Relaxed crystal structures

Fe5Ir4 (I4/mmm), relaxed in r2SCAN:
{"group": "I4/mmm", "cell": {"a": 2.962, "c": 27.228}, "sites": [["Fe", "2a", 0, 0, 0], ["Fe", "4e", 0, 0, 0.1115], ["Fe", "4e", 0, 0, 0.2236], ["Ir", "4e", 0, 0, 0.4444], ["Ir", "4e", 0, 0, 0.3322]]}
